Relaxed surfaces of DyPaNi2B8 (I4/mmm)

Miller indices refer to the conventional cell with roughly a = 7.5 Å, c = 8.5 Å. A slab's termination, or an adsorbate's site, needn't be the most stable one. Unless it was free, the lattice is the bulk crystal's, which may come from another functional.

A (111) slab (80 B, 10 Dy, 20 Ni and 10 Pa atoms), relaxed in r2SCAN:
120
Lattice="10.6155 0 0 5.3078 10.0119 0 0 0 25.715" pbc="T T F"
B 4.506 8.295 7.86
B 6.109 8.295 7.86
B 5.308 9.711 7.991
B 2.079 3.217 8.074
B 8.537 3.217 8.074
B 2.765 4.646 8.052
B 7.851 4.646 8.052
B 10.616 9.533 8.164
Ni 4.074 3.1 8.349
Ni 6.542 3.1 8.349
Pa 10.616 4.945 8.28
Dy 2.612 0.431 8.417
Dy 8.003 0.431 8.417
B 5.308 1.192 8.537
Ni 9.44 7.958 8.525
Ni 11.791 7.958 8.525
Pa 5.308 5.797 8.592
B 8.2 6.135 8.699
B 13.031 6.135 8.699
B 7.409 7.677 8.655
B 13.822 7.677 8.655
B 9.75 2.48 8.896
B 11.481 2.48 8.896
B 10.616 0.987 8.994
B 4.446 1.846 9.946
B 6.169 1.846 9.946
B 5.308 3.403 10.024
B 7.358 6.741 10.152
B 13.873 6.741 10.152
B 8.137 8.3 10.159
B 13.095 8.3 10.159
B 10.616 3.163 10.337
Ni 9.406 6.554 10.497
Ni 11.825 6.554 10.497
Pa 5.308 8.631 10.501
Ni 1.2 1.429 10.717
Ni 9.416 1.429 10.717
Dy 2.643 4.005 10.694
Dy 7.972 4.005 10.694
Pa 10.616 9.328 10.82
B 10.616 4.769 10.872
B 3.268 1.238 10.976
B 7.348 1.238 10.976
B 7.761 9.693 11.039
B 13.47 9.693 11.039
B 5.308 4.597 11.203
B 4.437 6.126 11.169
B 6.178 6.126 11.169
B 10.616 6.999 12.249
B 9.754 5.459 12.257
B 11.478 5.459 12.257
B 2.459 1.892 12.412
B 8.156 1.892 12.412
B 3.266 0.331 12.458
B 7.349 0.331 12.458
Pa 5.308 2.236 12.604
B 5.308 6.799 12.554
Ni 1.205 0.134 12.766
Ni 9.41 0.134 12.766
Ni 4.102 5.035 12.949
Ni 6.513 5.035 12.949
Dy 7.966 7.591 12.857
Dy 13.265 7.591 12.857
Pa 10.616 2.933 13.111
B 5.308 8.382 13.161
B 2.848 3.277 13.303
B 7.767 3.277 13.303
B 8.574 4.838 13.257
B 12.657 4.838 13.257
B 10.616 8.182 13.466
B 9.754 9.722 13.458
B 11.478 9.722 13.458
B 10.616 0.572 14.512
B 6.178 9.056 14.546
B 15.053 9.056 14.546
B 8.576 3.931 14.739
B 12.655 3.931 14.739
B 7.761 5.489 14.676
B 13.47 5.489 14.676
B 5.308 0.4 14.843
Pa 10.616 5.853 14.895
Dy 2.664 1.164 15.021
Dy 7.951 1.164 15.021
Ni 4.108 3.74 14.998
Ni 6.508 3.74 14.998
Pa 5.308 6.55 15.214
Ni 9.406 8.628 15.218
Ni 11.825 8.628 15.218
B 5.308 2.006 15.378
B 8.137 6.881 15.556
B 13.095 6.881 15.556
B 7.358 8.44 15.563
B 13.873 8.44 15.563
B 10.616 1.766 15.691
B 9.754 3.323 15.769
B 11.477 3.323 15.769
B 5.308 4.182 16.721
B 4.442 2.689 16.819
B 6.173 2.689 16.819
B 8.2 9.046 17.016
B 13.031 9.046 17.016
B 7.409 7.504 17.06
B 13.822 7.504 17.06
Pa 5.308 9.384 17.123
B 10.616 3.978 17.178
Ni 9.44 7.223 17.19
Ni 11.791 7.223 17.19
Dy 2.696 4.738 17.298
Dy 7.92 4.738 17.298
Pa 5.308 0.224 17.435
Ni 1.234 2.069 17.366
Ni 9.382 2.069 17.366
B 3.229 1.952 17.641
B 7.387 1.952 17.641
B 10.616 5.648 17.551
B 2.543 0.523 17.663
B 8.073 0.523 17.663
B 5.308 5.47 17.724
B 4.506 6.886 17.855
B 6.109 6.886 17.855

A (112) slab (64 B, 8 Dy, 16 Ni and 8 Pa atoms), relaxed in r2SCAN:
96
Lattice="6.7962 0 0 0 10.6155 0 0 0 28.7598" pbc="T T F"
Dy 0.558 2.645 7.997
B 6.405 5.248 8.331
B 4.718 2.055 8.427
B 4.761 8.571 8.477
Ni 4.884 4.047 8.647
B 0.505 0.094 8.673
Ni 4.94 6.558 8.656
B 3.309 2.724 8.775
B 5.745 0.845 8.897
B 3.408 7.868 8.859
B 5.828 9.731 8.906
Pa 3.123 10.585 9.104
B 6.699 6.189 9.741
B 6.709 4.436 9.836
Pa 2.567 5.363 9.75
B 2.241 2.424 10.03
B 2.246 8.16 9.989
B 5.273 5.304 10.316
Ni 0.564 9.408 10.281
Ni 0.48 1.207 10.402
B 0.8 3.252 10.544
B 0.793 7.361 10.507
B 5.564 10.605 10.477
Dy 4.866 2.65 11.127
Dy 4.912 7.972 11.144
B 4.223 10.605 11.54
B 2.171 3.264 11.59
B 2.161 7.352 11.576
Ni 2.417 1.196 11.827
B 4.521 5.311 11.824
Ni 2.419 9.409 11.809
B 0.687 2.468 12.122
B 0.679 8.152 12.067
B 3.083 4.444 12.328
B 3.08 6.181 12.328
Pa 0.434 5.307 12.399
Pa 6.711 0.004 13.048
B 4.049 0.862 13.08
B 4.049 9.748 13.082
B 6.458 2.861 13.389
B 6.465 7.763 13.368
Ni 4.696 4.105 13.624
Ni 4.702 6.509 13.623
B 2.601 10.61 13.614
B 4.961 2.039 13.838
B 4.975 8.578 13.83
B 2.902 5.315 13.853
Dy 2.24 2.661 14.385
Dy 2.243 7.954 14.375
B 6.304 2.038 14.93
B 1.581 5.301 14.907
B 6.319 8.576 14.922
B 1.882 0.005 15.146
Ni 6.577 4.106 15.137
Ni 6.584 6.511 15.136
B 4.815 2.852 15.392
B 4.822 7.754 15.371
B 0.434 0.868 15.678
B 0.434 9.754 15.679
Pa 4.569 10.612 15.712
B 1.403 4.435 16.432
Pa 4.049 5.308 16.361
B 1.401 6.172 16.431
B 3.796 8.148 16.638
B 3.804 2.464 16.693
B 6.758 5.304 16.936
Ni 2.066 9.419 16.933
Ni 2.064 1.206 16.951
B 0.26 0.01 17.22
B 2.322 3.264 17.184
B 2.312 7.351 17.17
Dy 6.368 2.643 17.616
Dy 6.413 7.965 17.633
B 3.684 7.364 18.216
B 5.715 0.011 18.283
B 3.69 3.254 18.253
B 6.006 5.312 18.444
Ni 4.003 9.408 18.358
Ni 3.919 1.207 18.479
B 2.242 8.191 18.729
B 2.237 2.456 18.771
B 4.571 6.18 18.924
B 4.58 4.426 19.018
Pa 1.917 5.253 19.01
Pa 1.36 0.03 19.656
B 5.451 0.885 19.854
B 1.075 2.748 19.901
B 5.535 9.771 19.863
B 1.174 7.892 19.985
Ni 6.339 4.058 20.104
Ni 6.395 6.569 20.113
B 3.978 10.522 20.087
B 6.519 2.044 20.283
B 6.561 8.561 20.332
B 4.874 5.367 20.429
Dy 3.925 7.97 20.763
